Relaxed structures from a DFT study of the midpoint of the slip by 1/2[1-11] on (110) in a random bcc Mo0.5Ta0.5 alloy

They can include metastable forms and reference structures, such as a clean host or a free molecule. Learned potentials proposed many of the starting structures, and made any amorphous part.

The alloy (36 Mo and 36 Ta atoms), relaxed in r2SCAN with the slip held at 50% of its length:
72
Lattice="7.4363 -5.2583 0 1.8591 10.5166 0 -1.3943 0 13.8728" pbc="T T T"
Ta 6.885 3.954 1.185
Ta 2.373 9.167 1.234
Mo 7.012 -3.958 1.27
Mo 3.32 -1.264 1.296
Mo 6.04 -1.307 1.323
Mo 2.286 1.288 1.3
Ta 5.064 1.342 1.251
Ta 7.937 1.346 1.264
Ta 1.41 3.909 1.265
Mo 4.146 3.969 1.313
Mo 3.281 6.568 1.311
Ta 6.064 6.637 1.253
Mo 6.982 -0.015 3.548
Mo 3.23 2.638 3.529
Ta 7.918 5.288 3.528
Mo 5.1 -2.625 3.6
Ta 1.411 -0.042 3.556
Ta 4.202 -0.026 3.586
Ta 0.44 2.634 3.609
Ta 6.07 2.606 3.563
Mo 2.277 5.269 3.581
Ta 5.081 5.292 3.578
Mo 1.43 7.892 3.574
Mo 4.205 7.898 3.553
Mo 6.944 -3.963 5.848
Mo 3.236 -1.354 5.846
Mo 6.053 -1.327 5.842
Ta 7.904 1.303 5.837
Mo 1.373 3.948 5.828
Ta 4.127 3.909 5.826
Ta 3.296 6.612 5.809
Mo 6.074 6.611 5.835
Mo 2.324 9.211 5.842
Ta 2.287 1.306 5.857
Ta 5.114 1.275 5.855
Ta 6.977 3.997 5.86
Mo 5.102 -2.656 8.1
Mo 1.377 -0.015 8.127
Ta 4.196 -0.04 8.114
Mo 6.948 -0.043 8.145
Ta 0.417 2.609 8.091
Ta 2.24 5.267 8.084
Ta 5.11 5.276 8.104
Mo 7.93 5.267 8.129
Mo 1.414 7.913 8.083
Mo 4.185 7.916 8.112
Ta 3.244 2.626 8.194
Ta 6.086 2.58 8.166
Ta 3.259 -1.323 10.384
Mo 6.05 -1.327 10.372
Mo -0.467 1.326 10.4
Mo 2.304 1.277 10.383
Mo 5.085 1.308 10.431
Mo 4.221 3.941 10.402
Mo 6.962 3.957 10.378
Ta 6.108 6.549 10.403
Ta 0.448 6.608 10.374
Ta 3.288 6.56 10.365
Ta 2.272 9.225 10.386
Ta 1.413 3.904 10.45
Mo 6.067 2.606 12.641
Mo 7.9 5.237 12.638
Ta 5.201 -2.64 12.742
Ta 6.97 -0.055 12.675
Mo 1.331 0.047 12.694
Ta 4.134 -0.02 12.722
Mo 0.518 2.584 12.694
Ta 3.268 2.685 12.681
Mo 5.199 5.284 12.653
Mo 1.295 7.886 12.68
Ta 4.119 7.944 12.706
Ta 2.388 5.342 12.756

The alloy (36 Mo and 36 Ta atoms), relaxed in r2SCAN with the slip held at 50% of its length:
72
Lattice="7.4363 -5.2583 0 1.8591 10.5166 0 0.4648 -1.3146 13.8659" pbc="T T T"
Ta 1.877 -1.306 1.047
Ta 5.539 -3.874 1.144
Mo 7.463 -1.333 1.115
Mo 4.682 -1.241 1.079
Mo 3.699 1.249 1.087
Mo 0.908 1.316 1.094
Ta 6.509 1.374 1.092
Ta 2.805 3.838 1.132
Mo 5.552 3.986 1.105
Ta 8.316 3.972 1.085
Ta 1.939 6.584 1.13
Mo 4.668 6.57 1.157
Ta 3.295 -1.386 3.517
Ta 6.077 -1.327 3.54
Mo 5.083 1.345 3.519
Ta 2.339 9.213 3.529
Mo 6.961 -3.951 3.577
Ta 2.3 1.335 3.553
Ta 7.927 1.292 3.56
Mo 1.391 3.941 3.568
Mo 4.133 3.959 3.595
Ta 6.91 4.011 3.556
Mo 3.303 6.538 3.606
Mo 6.063 6.58 3.61
Mo 1.367 -0.021 5.849
Mo 3.221 2.63 5.84
Ta 5.991 2.597 5.834
Ta 5.154 5.296 5.832
Mo 5.107 -2.663 5.852
Mo 7.911 -2.647 5.852
Ta 4.141 -0.008 5.85
Ta 6.975 -0.037 5.857
Ta 8.83 2.681 5.878
Ta 2.324 5.242 5.87
Mo 7.936 5.295 5.856
Mo 4.187 7.904 5.866
Mo 6.96 -3.973 8.101
Ta 6.052 -1.351 8.108
Mo 3.236 -1.328 8.127
Ta 2.277 1.292 8.088
Ta 4.101 3.946 8.095
Ta 6.973 3.959 8.112
Mo 3.272 6.601 8.099
Mo 6.043 6.604 8.119
Mo 2.352 9.21 8.139
Ta 5.107 1.309 8.187
Ta 7.945 1.268 8.178
Mo 1.369 3.904 8.151
Ta 5.124 -2.639 10.379
Mo 7.914 -2.634 10.371
Mo 1.394 0.007 10.412
Mo 4.161 -0.039 10.39
Mo 6.072 2.628 10.421
Mo 8.816 2.648 10.41
Ta 5.148 5.239 10.364
Ta 7.957 5.228 10.412
Ta 2.315 5.295 10.396
Ta 4.135 7.902 10.411
Mo 6.953 0.015 10.454
Ta 3.262 2.58 10.453
Ta 7.036 -3.941 12.679
Mo 3.239 -1.262 12.653
Ta 6.012 -1.312 12.67
Mo 2.337 1.273 12.682
Ta 5.107 1.334 12.694
Mo 7.917 1.324 12.654
Ta 1.393 3.9 12.708
Mo 6.998 3.923 12.679
Ta 4.215 4.014 12.726
Mo 3.215 6.604 12.673
Ta 6.029 6.581 12.712
Mo 2.332 9.202 12.668

The alloy (36 Mo and 36 Ta atoms), relaxed in r2SCAN with the slip held at 50% of its length:
72
Lattice="7.4363 -5.2583 0 1.8591 10.5166 0 -0.4648 1.3146 13.8656" pbc="T T T"
Mo 4.663 -1.283 1.121
Mo 7.429 -1.321 1.144
Mo 0.943 1.327 1.086
Mo 3.703 1.282 1.131
Ta 6.496 1.35 1.066
Ta 2.8 3.905 1.093
Mo 5.57 3.972 1.082
Ta 8.321 3.963 1.056
Ta 1.908 6.6 1.115
Mo 4.672 6.558 1.116
Ta 7.438 6.611 1.093
Ta 3.733 9.203 1.078
Mo 5.606 7.897 3.322
Mo 6.471 -2.646 3.413
Ta 1.783 2.648 3.423
Ta 7.471 2.601 3.384
Mo 4.617 2.671 3.378
Mo 3.662 5.242 3.358
Mo 0.937 5.254 3.376
Ta 6.45 5.278 3.377
Mo 2.848 7.868 3.381
Ta 1.882 10.517 3.394
Ta 2.842 -0.025 3.468
Ta 5.636 0.02 3.46
Mo 5.122 -2.583 5.836
Ta 6.051 2.558 5.79
Mo 2.283 5.23 5.824
Ta 5.018 5.245 5.808
Ta 7.87 5.317 5.84
Ta 4.241 8.002 5.797
Mo 7.032 -0.061 5.891
Mo 4.211 -0.026 5.899
Mo 1.382 0.066 5.883
Mo 0.405 2.592 5.874
Ta 3.221 2.584 5.868
Ta 1.435 7.862 5.851
Mo 6.036 -1.353 8.138
Mo 3.248 -1.284 8.134
Ta 5.139 1.284 8.128
Ta 1.358 3.911 8.124
Ta 3.172 6.584 8.089
Ta 6.034 6.589 8.102
Mo 2.329 9.239 8.107
Mo 6.98 -3.939 8.16
Mo 2.308 1.306 8.158
Mo 7.884 1.273 8.153
Ta 4.186 3.942 8.192
Ta 7.012 3.888 8.172
Ta 5.165 -2.661 10.418
Ta 1.348 0.016 10.419
Ta 4.195 -0.008 10.391
Mo 6.987 -0.008 10.386
Mo 0.468 2.632 10.431
Mo 3.238 2.59 10.404
Mo 5.14 5.257 10.414
Mo 7.883 5.275 10.406
Ta 1.382 7.927 10.388
Ta 4.216 7.874 10.359
Mo 6.021 2.64 10.455
Ta 2.338 5.213 10.459
Mo 6.989 -3.949 12.68
Ta 3.241 -1.299 12.726
Ta 6.113 -1.304 12.69
Ta 5.075 1.306 12.699
Ta 7.889 1.272 12.708
Mo 2.317 1.363 12.688
Mo 1.406 3.902 12.706
Ta 4.172 3.96 12.718
Mo 6.987 3.952 12.653
Mo 6.066 6.55 12.679
Ta 3.281 6.654 12.71
Mo 2.292 9.235 12.687

The alloy (36 Mo and 36 Ta atoms), relaxed in r2SCAN with the slip held at 50% of its length:
72
Lattice="7.4363 -5.2583 0 1.8591 10.5166 0 1.3943 0 13.8792" pbc="T T T"
Mo 4.666 -1.297 1.119
Mo 7.434 -1.318 1.15
Mo 0.949 1.333 1.082
Mo 3.699 1.29 1.129
Ta 6.498 1.349 1.052
Ta 2.81 3.921 1.099
Mo 5.571 3.969 1.104
Ta 8.31 3.957 1.072
Ta 1.916 6.602 1.13
Mo 4.665 6.56 1.14
Ta 7.434 6.611 1.1
Ta 3.723 9.19 1.074
Mo 5.595 7.905 3.343
Mo 6.496 -2.628 3.395
Ta 2.805 -0.027 3.388
Ta 5.588 -0.014 3.395
Mo 8.369 -0.015 3.363
Ta 1.835 2.637 3.418
Mo 4.634 2.636 3.352
Ta 7.457 2.593 3.4
Mo 3.689 5.259 3.385
Ta 6.469 5.283 3.394
Ta 9.31 5.286 3.358
Mo 2.83 7.894 3.406
Mo 7.421 -1.352 5.629
Ta 4.704 6.636 5.628
Mo 4.679 -1.324 5.69
Mo 0.876 1.297 5.706
Ta 3.677 1.315 5.682
Ta 6.524 1.273 5.721
Mo 2.71 3.948 5.689
Ta 5.486 3.912 5.685
Ta 8.379 3.963 5.714
Ta 1.89 6.538 5.661
Mo 7.454 6.614 5.654
Mo 3.768 9.225 5.668
Mo 7.867 -2.681 8.116
Mo 5.096 -2.603 8.119
Ta 7.015 -0.051 8.117
Mo 1.426 -0.016 8.139
Ta 3.174 2.604 8.137
Ta 5.014 5.283 8.11
Ta 7.904 5.276 8.127
Mo 4.208 7.939 8.106
Mo 4.168 0.005 8.151
Ta 6.038 2.636 8.17
Ta 8.899 2.579 8.169
Mo 2.314 5.212 8.164
Ta 7.029 -3.978 10.429
Ta 3.211 -1.296 10.441
Ta 6.056 -1.322 10.405
Mo 8.835 -1.321 10.398
Mo 5.089 1.283 10.426
Mo 7.009 3.932 10.438
Mo 9.751 3.955 10.434
Ta 3.238 6.611 10.404
Ta 6.081 6.559 10.379
Mo 2.323 1.319 10.451
Mo 7.871 1.324 10.47
Ta 4.194 3.906 10.468
Ta 5.1 -2.618 12.742
Ta 7.973 -2.622 12.696
Mo 1.409 -0.007 12.692
Mo 4.179 0.049 12.688
Ta 6.934 -0.005 12.696
Mo 3.26 2.596 12.717
Ta 6.027 2.648 12.719
Mo 8.85 2.633 12.672
Ta 2.312 5.218 12.725
Mo 7.924 5.235 12.694
Ta 5.145 5.335 12.724
Mo 4.151 7.918 12.703

The alloy (36 Mo and 36 Ta atoms), relaxed in r2SCAN with the slip held at 50% of its length:
72
Lattice="7.4363 -5.2583 0 1.8591 10.5166 0 -1.3943 0 13.8635" pbc="T T T"
Ta 5.572 -3.899 1.104
Ta 1.863 -1.328 1.079
Mo 4.663 -1.302 1.125
Mo 0.95 1.337 1.092
Mo 3.703 1.286 1.138
Ta 6.498 1.343 1.071
Ta 2.812 3.918 1.116
Mo 5.57 3.978 1.122
Ta 8.312 3.962 1.083
Ta 1.914 6.601 1.149
Mo 7.438 -1.325 1.161
Mo 4.661 6.563 1.154
Mo 3.726 -2.609 3.364
Mo 6.49 -2.624 3.416
Ta 0.017 0.045 3.37
Ta 2.802 -0.026 3.399
Ta 5.59 -0.022 3.414
Ta 1.842 2.637 3.444
Mo 4.645 2.629 3.372
Ta 7.459 2.592 3.413
Mo 0.933 5.234 3.386
Mo 3.69 5.253 3.409
Ta 6.47 5.285 3.412
Mo 2.823 7.899 3.423
Ta 4.689 6.6 5.638
Mo 5.59 -3.902 5.66
Mo 1.87 -1.305 5.655
Mo 4.63 -1.34 5.669
Mo 7.423 -1.325 5.666
Mo 0.89 1.32 5.678
Ta 3.691 1.321 5.699
Ta 6.52 1.265 5.709
Mo 2.762 3.95 5.677
Ta 5.529 3.9 5.68
Ta 8.383 3.986 5.701
Ta 1.874 6.542 5.664
Mo 3.695 -2.618 7.918
Mo 0.031 0.041 7.934
Mo 2.725 0.007 7.947
Ta 1.768 2.609 7.93
Ta 3.648 5.23 7.941
Ta 6.543 5.262 7.947
Mo 2.866 7.926 7.915
Mo 6.438 -2.667 7.95
Ta 5.556 -0.058 8.011
Ta 7.556 2.615 8.004
Mo 0.9 5.222 7.999
Ta 4.665 2.613 8.081
Ta 3.297 -1.322 10.342
Mo 6.087 -1.339 10.411
Mo -0.411 1.328 10.406
Mo 2.35 1.284 10.407
Ta 1.433 3.921 10.432
Mo 6.916 3.935 10.431
Ta 0.388 6.574 10.446
Ta 3.245 6.581 10.359
Ta 6.109 6.553 10.394
Ta 2.251 9.218 10.396
Mo 5.046 1.299 10.505
Mo 4.232 3.972 10.469
Ta 5.195 -2.636 12.687
Mo 1.389 0.039 12.687
Ta 4.133 -0.022 12.704
Ta 6.961 -0.046 12.739
Mo 0.489 2.593 12.712
Ta 3.233 2.645 12.74
Mo 6.047 2.642 12.705
Ta 2.358 5.341 12.726
Mo 5.138 5.254 12.706
Mo 7.923 5.258 12.695
Mo 1.355 7.927 12.703
Ta 4.17 7.902 12.721

The alloy (36 Mo and 36 Ta atoms), relaxed in r2SCAN with the slip held at 50% of its length:
72
Lattice="7.4363 -5.2583 0 1.8591 10.5166 0 0.4648 -1.3146 13.8618" pbc="T T T"
Ta 5.578 -3.896 1.124
Ta 1.867 -1.331 1.117
Mo 4.676 -1.299 1.144
Mo 0.957 1.339 1.115
Ta 6.491 1.339 1.066
Ta 2.808 3.921 1.11
Mo 5.553 3.984 1.137
Ta 8.309 3.957 1.095
Mo 7.45 -1.327 1.161
Mo 3.71 1.293 1.154
Ta 1.9 6.593 1.162
Mo 4.656 6.562 1.169
Ta 7.45 -5.211 3.379
Mo 3.728 -2.609 3.381
Mo 6.494 -2.623 3.427
Ta 2.807 -0.029 3.402
Ta 5.599 -0.033 3.412
Mo 8.373 -0.025 3.378
Ta 1.841 2.636 3.447
Mo 4.643 2.631 3.362
Ta 7.458 2.594 3.415
Mo 3.682 5.26 3.415
Ta 6.466 5.29 3.42
Mo 2.818 7.896 3.437
Mo 5.595 -3.896 5.684
Mo 4.627 -1.354 5.686
Mo 1.856 -1.305 5.688
Mo 7.445 -1.326 5.684
Mo 0.898 1.3 5.693
Ta 3.685 1.304 5.695
Ta 6.514 1.272 5.699
Mo 2.772 3.948 5.671
Ta 5.528 3.906 5.676
Ta 8.371 3.997 5.716
Ta 1.87 6.554 5.692
Ta 4.688 6.611 5.668
Mo 6.479 -2.647 7.923
Ta 1.815 2.617 7.922
Ta 3.654 5.269 7.935
Ta 6.509 5.284 7.946
Mo 2.809 7.91 7.947
Mo 7.451 -5.241 7.957
Mo 3.699 -2.6 7.959
Ta 5.585 -0.053 7.951
Mo 2.764 -0.023 7.961
Mo 8.349 -0.04 7.981
Ta 4.653 2.616 8.027
Ta 7.495 2.572 8.004
Mo 7.451 -1.317 10.212
Mo 3.697 1.285 10.209
Mo 0.947 1.401 10.209
Mo 8.357 3.956 10.247
Ta 1.839 6.6 10.248
Ta 5.653 -3.951 10.255
Ta 1.763 -1.26 10.267
Ta 4.59 -1.312 10.254
Mo 6.479 1.252 10.273
Ta 2.851 3.892 10.268
Mo 5.659 3.886 10.269
Ta 4.67 6.54 10.283
Ta 7.093 -4 12.677
Ta 6.006 -1.363 12.66
Mo 3.231 -1.297 12.71
Mo 2.371 1.277 12.674
Ta 5.082 1.338 12.724
Mo 7.85 1.343 12.688
Ta 1.375 3.931 12.687
Mo 7.003 3.957 12.701
Ta 4.232 4.071 12.709
Mo 3.203 6.634 12.705
Mo 2.32 9.151 12.74
Ta 6.062 6.6 12.751

The alloy (36 Mo and 36 Ta atoms), relaxed in r2SCAN with the slip held at 50% of its length:
72
Lattice="7.4367 -5.2586 0 1.8592 10.5171 0 -1.3944 0 13.8758" pbc="T T T"
Ta 6.086 -1.277 1.196
Mo 5.127 1.316 1.237
Mo 7.943 1.301 1.248
Ta 4.112 3.957 1.238
Ta 6.957 -3.928 1.28
Ta 3.254 -1.355 1.289
Mo 2.351 1.302 1.265
Mo 1.398 3.935 1.254
Ta 6.973 3.973 1.293
Mo 3.23 6.551 1.343
Mo 5.987 6.58 1.281
Ta 2.321 9.165 1.317
Ta 7.034 -0.04 3.516
Ta 3.206 2.677 3.544
Mo 2.307 5.279 3.535
Ta 5.11 -2.671 3.551
Mo 1.391 0.004 3.573
Ta 4.197 0.02 3.576
Mo 0.468 2.621 3.572
Ta 6.048 2.592 3.555
Mo 7.944 5.234 3.586
Ta 5.107 5.282 3.603
Mo 1.397 7.892 3.601
Mo 4.138 7.914 3.572
Mo 6.961 -3.969 5.812
Ta 2.298 1.312 5.804
Mo 5.103 1.325 5.848
Mo 4.16 3.926 5.834
Mo 1.414 3.957 5.818
Ta 6.95 3.978 5.84
Ta 3.296 6.594 5.823
Ta 3.219 -1.369 5.866
Ta 6.08 -1.307 5.879
Ta 7.888 1.302 5.854
Mo 6.089 6.586 5.861
Mo 2.299 9.211 5.853
Mo 5.094 -2.608 8.134
Ta 1.46 -0.013 8.133
Mo 4.242 0.003 8.115
Ta 3.3 2.605 8.119
Mo 6.084 2.614 8.134
Ta 0.442 2.667 8.075
Ta 2.243 5.259 8.131
Ta 5.084 5.257 8.06
Mo 1.391 7.893 8.105
Mo 4.187 7.882 8.146
Mo 6.944 0.03 8.161
Ta 7.922 5.271 8.158
Ta 3.274 -1.288 10.388
Mo 6.077 -1.287 10.375
Mo 2.338 1.337 10.387
Mo 5.115 1.287 10.383
Ta -0.404 1.366 10.444
Ta 4.208 3.927 10.397
Mo 6.963 3.916 10.401
Mo 1.368 3.955 10.41
Mo 0.428 6.568 10.391
Ta 3.242 6.584 10.417
Ta 6.095 6.556 10.398
Ta 2.257 9.195 10.397
Mo 5.105 -2.61 12.648
Mo 4.274 0.03 12.641
Mo 2.406 -2.596 12.686
Ta 1.462 0.024 12.696
Mo 6.955 -0.021 12.651
Ta 3.185 2.6 12.673
Ta 6.062 2.616 12.691
Mo 0.377 2.657 12.716
Mo 2.246 5.217 12.671
Ta 7.866 5.226 12.712
Ta 4.988 5.28 12.732
Ta 1.489 7.814 12.743

The alloy (36 Mo and 36 Ta atoms), relaxed in r2SCAN with the slip held at 50% of its length:
72
Lattice="7.4367 -5.2586 0 1.8592 10.5171 0 0.4648 -1.3146 13.8751" pbc="T T T"
Mo 2.788 3.957 1.007
Mo 5.575 -3.934 1.121
Ta 4.626 -1.305 1.103
Ta 7.446 -1.244 1.051
Ta 0.956 1.339 1.11
Mo 3.697 1.345 1.087
Mo 6.485 1.308 1.057
Ta 5.533 3.934 1.15
Mo 1.883 6.512 1.082
Mo 4.65 6.546 1.114
Ta 1.869 -1.379 1.195
Ta 8.371 3.924 1.165
Ta 7.938 1.277 3.493
Ta 5.084 1.424 3.497
Ta 1.472 3.824 3.476
Mo 5.997 6.65 3.536
Ta 6.955 -4.023 3.566
Mo 3.265 -1.31 3.616
Ta 6.061 -1.282 3.568
Mo 2.323 1.224 3.586
Mo 4.144 4.02 3.551
Ta 6.936 4.015 3.628
Mo 3.271 6.592 3.588
Mo 2.338 9.136 3.604
Mo 1.388 -0.031 5.849
Ta 4.176 0.014 5.823
Mo 3.272 2.642 5.829
Mo 6.022 2.612 5.84
Ta 5.143 5.292 5.845
Ta 5.084 -2.677 5.877
Ta 7.941 -2.628 5.875
Mo 6.967 0.012 5.85
Ta 8.799 2.651 5.851
Ta 2.301 5.235 5.867
Mo 7.944 5.27 5.878
Mo 4.155 7.896 5.869
Mo 6.949 -3.92 8.142
Ta 3.324 -1.332 8.136
Mo 6.104 -1.309 8.112
Ta 5.165 1.296 8.123
Mo 7.942 1.293 8.134
Ta 2.304 1.352 8.081
Ta 4.102 3.944 8.135
Ta 6.944 3.946 8.065
Mo 3.246 6.574 8.112
Mo 1.362 3.968 8.164
Mo 6.045 6.572 8.152
Ta 2.343 9.218 8.158
Ta 5.122 -2.603 10.414
Mo 7.923 -2.603 10.386
Mo 4.202 0.017 10.399
Mo 6.969 -0.035 10.394
Ta 1.455 0.054 10.439
Mo 3.239 2.641 10.422
Ta 6.071 2.62 10.403
Mo 8.823 2.602 10.409
Mo 2.294 5.241 10.412
Ta 5.102 5.274 10.437
Ta 7.954 5.254 10.423
Ta 4.118 7.878 10.397
Mo 1.397 3.947 12.627
Mo 6.961 -3.911 12.676
Ta 3.301 -1.312 12.701
Mo 6.101 -1.326 12.662
Ta 5.06 1.284 12.662
Ta 7.897 1.293 12.662
Mo 2.278 1.363 12.667
Mo 4.151 3.915 12.697
Ta 6.916 3.973 12.732
Ta 3.288 6.505 12.716
Mo 6.056 6.569 12.701
Ta 2.304 9.195 12.68

The alloy (36 Mo and 36 Ta atoms), relaxed in r2SCAN with the slip held at 50% of its length:
72
Lattice="7.4367 -5.2586 0 1.8592 10.5171 0 -0.4648 1.3146 13.875" pbc="T T T"
Ta 4.652 -1.339 1.076
Ta 7.47 -1.289 1.06
Ta 0.957 1.311 1.114
Mo 3.734 1.313 1.094
Mo 6.493 1.304 1.079
Mo 2.779 3.949 1.06
Ta 5.53 3.948 1.109
Ta 8.355 3.966 1.135
Mo 1.846 6.549 1.086
Mo 4.627 6.577 1.108
Mo 7.432 6.586 1.101
Ta 3.722 9.162 1.143
Ta 6.531 -2.713 3.391
Mo 2.801 -0.016 3.37
Ta 5.608 0.022 3.398
Mo 1.851 2.561 3.369
Ta 7.397 2.605 3.425
Ta 4.578 2.701 3.394
Ta 1.032 5.185 3.403
Mo 3.716 5.336 3.375
Ta 6.457 5.359 3.389
Mo 2.773 7.88 3.381
Mo 5.572 7.992 3.386
Mo 1.89 10.41 3.424
Mo 5.173 -2.627 5.845
Mo 1.347 0.043 5.849
Ta 4.131 -0.03 5.846
Ta 3.183 2.678 5.826
Ta 7.862 5.261 5.847
Ta 4.263 7.907 5.805
Ta 7.007 0.019 5.87
Mo 0.448 2.596 5.856
Mo 6.011 2.62 5.864
Mo 5.104 5.195 5.852
Mo 2.373 5.296 5.856
Ta 1.417 7.847 5.862
Mo 3.265 -1.321 8.145
Ta 2.387 1.295 8.137
Mo 5.168 1.311 8.134
Ta 4.233 3.911 8.139
Ta 1.363 3.996 8.105
Ta 3.187 6.583 8.137
Ta 6.026 6.572 8.079
Mo 2.32 9.204 8.116
Ta 6.981 -3.93 8.168
Mo 6.01 -1.282 8.159
Mo 7.87 1.348 8.184
Mo 7.018 3.915 8.164
Ta 5.163 -2.634 10.421
Ta 1.328 -0.01 10.39
Ta 4.192 0.027 10.412
Mo 6.995 0.025 10.402
Mo 3.274 2.646 10.407
Mo 6.04 2.588 10.408
Ta 0.528 2.686 10.443
Ta 5.139 5.25 10.406
Mo 7.891 5.229 10.406
Mo 2.312 5.276 10.438
Mo 1.364 7.87 10.418
Ta 4.173 7.905 10.439
Ta 6.957 -3.951 12.676
Mo 3.26 -1.314 12.702
Mo 6.043 -1.29 12.694
Ta 2.382 1.326 12.705
Mo 5.18 1.305 12.692
Mo 7.912 1.306 12.661
Ta 4.126 3.916 12.681
Ta 6.956 3.917 12.68
Mo 1.366 3.987 12.691
Mo 3.211 6.551 12.699
Ta 5.981 6.614 12.736
Ta 2.338 9.13 12.716

The alloy (36 Mo and 36 Ta atoms), relaxed in r2SCAN with the slip held at 50% of its length:
72
Lattice="7.4367 -5.2586 0 1.8592 10.5171 0 1.3944 0 13.8754" pbc="T T T"
Ta 4.644 -1.339 1.087
Ta 7.464 -1.283 1.062
Ta 0.943 1.319 1.129
Mo 3.713 1.308 1.124
Mo 6.491 1.3 1.091
Mo 2.782 3.948 1.079
Ta 5.54 3.94 1.113
Ta 8.367 3.965 1.135
Mo 1.861 6.555 1.1
Mo 4.642 6.575 1.13
Mo 7.433 6.583 1.094
Ta 3.718 9.164 1.162
Ta 6.513 -2.668 3.38
Mo 2.776 0 3.376
Ta 5.583 0.024 3.4
Ta 8.437 -0.035 3.369
Mo 1.863 2.623 3.4
Ta 7.436 2.595 3.39
Ta 4.582 2.677 3.367
Mo 9.331 5.237 3.394
Mo 3.709 5.279 3.371
Ta 6.506 5.291 3.404
Mo 2.798 7.878 3.415
Mo 5.546 7.904 3.373
Mo 0.898 1.313 5.648
Ta 4.707 6.59 5.646
Ta 4.603 -1.395 5.673
Ta 7.497 -1.299 5.737
Ta 3.672 1.294 5.669
Mo 6.468 1.298 5.67
Mo 5.53 3.93 5.683
Mo 2.843 3.989 5.654
Ta 8.362 3.974 5.691
Ta 1.842 6.57 5.719
Mo 7.495 6.589 5.672
Mo 3.699 9.209 5.658
Mo 5.103 -2.643 8.146
Ta 1.417 0.016 8.094
Ta 4.299 0.017 8.134
Ta 6.127 2.583 8.098
Ta 3.191 2.695 8.092
Ta 5.007 5.222 8.137
Ta 7.845 5.275 8.115
Mo 4.197 7.884 8.106
Mo 7.839 -2.636 8.167
Mo 7.067 0.007 8.176
Mo 8.908 2.647 8.171
Mo 2.264 5.276 8.192
Ta 7.018 -3.948 10.429
Ta 3.189 -1.317 10.388
Ta 6.052 -1.288 10.447
Mo 8.854 -1.289 10.431
Mo 5.141 1.336 10.417
Mo 7.903 1.275 10.439
Ta 2.389 1.369 10.429
Ta 6.997 3.925 10.409
Mo 9.765 3.918 10.411
Mo 4.163 3.96 10.449
Mo 3.219 6.557 10.437
Ta 6.018 6.583 10.459
Mo 5.113 -2.627 12.708
Mo 7.906 -2.608 12.699
Ta 1.381 -0.009 12.668
Ta 4.233 0.017 12.706
Mo 7.032 -0.004 12.699
Ta 5.979 2.602 12.69
Ta 8.819 2.604 12.681
Mo 3.226 2.667 12.7
Mo 2.339 5.249 12.681
Mo 5.075 5.235 12.711
Ta 7.841 5.294 12.733
Ta 4.203 7.819 12.718

The alloy (36 Mo and 36 Ta atoms), relaxed in r2SCAN with the slip held at 50% of its length:
72
Lattice="7.4367 -5.2586 0 1.8592 10.5171 0 -1.3944 0 13.8656" pbc="T T T"
Mo 5.572 -3.937 1.103
Ta 4.647 -1.345 1.094
Ta 7.465 -1.289 1.072
Ta 0.945 1.314 1.138
Mo 3.713 1.307 1.137
Mo 6.489 1.303 1.096
Mo 2.785 3.946 1.092
Ta 5.537 3.942 1.122
Ta 8.365 3.972 1.142
Mo 1.86 6.561 1.112
Mo 4.642 6.578 1.139
Ta 1.86 -1.349 1.165
Ta 6.497 -2.675 3.392
Mo 3.685 -2.614 3.386
Mo 0.041 -0.019 3.414
Mo 2.787 -0.001 3.397
Ta 5.592 0.024 3.409
Mo 1.855 2.624 3.429
Ta 7.439 2.589 3.398
Ta 4.592 2.679 3.394
Ta 0.991 5.225 3.363
Mo 3.701 5.279 3.385
Ta 6.502 5.292 3.429
Mo 2.805 7.883 3.422
Ta 4.692 6.579 5.65
Mo 5.61 -3.933 5.688
Ta 4.604 -1.366 5.686
Mo 1.848 -1.305 5.666
Ta 7.464 -1.298 5.722
Mo 0.921 1.305 5.651
Ta 3.699 1.317 5.658
Mo 6.495 1.325 5.681
Mo 2.805 3.95 5.662
Mo 5.561 3.919 5.682
Ta 8.352 3.98 5.671
Ta 1.848 6.555 5.68
Ta 0.036 0.079 7.944
Ta 6.49 5.204 7.917
Mo 2.804 7.926 7.916
Mo 3.696 -2.663 7.99
Mo 6.418 -2.601 7.964
Ta 2.86 0.003 7.972
Mo 5.615 -0.02 7.965
Ta 4.751 2.582 7.994
Mo 7.555 2.618 7.964
Ta 1.81 2.672 7.982
Ta 3.622 5.249 7.962
Mo 0.874 5.294 8.011
Mo 6.089 -1.295 10.437
Mo 5.12 1.241 10.447
Mo 2.39 1.333 10.404
Ta -0.365 1.406 10.409
Ta 4.184 3.928 10.393
Mo 6.954 3.911 10.403
Ta 6.067 6.54 10.407
Mo 0.399 6.57 10.449
Ta 3.175 6.592 10.424
Ta 2.275 9.22 10.357
Ta 3.309 -1.321 10.45
Mo 1.365 3.99 10.459
Mo 5.13 -2.622 12.709
Ta 1.452 0.007 12.717
Mo 4.244 -0.013 12.708
Mo 6.99 -0.008 12.697
Ta 3.187 2.607 12.704
Ta 6.015 2.609 12.699
Mo 0.45 2.654 12.716
Mo 2.281 5.245 12.719
Ta 5.042 5.296 12.735
Ta 7.892 5.255 12.667
Ta 1.411 7.837 12.713
Mo 4.18 7.887 12.708
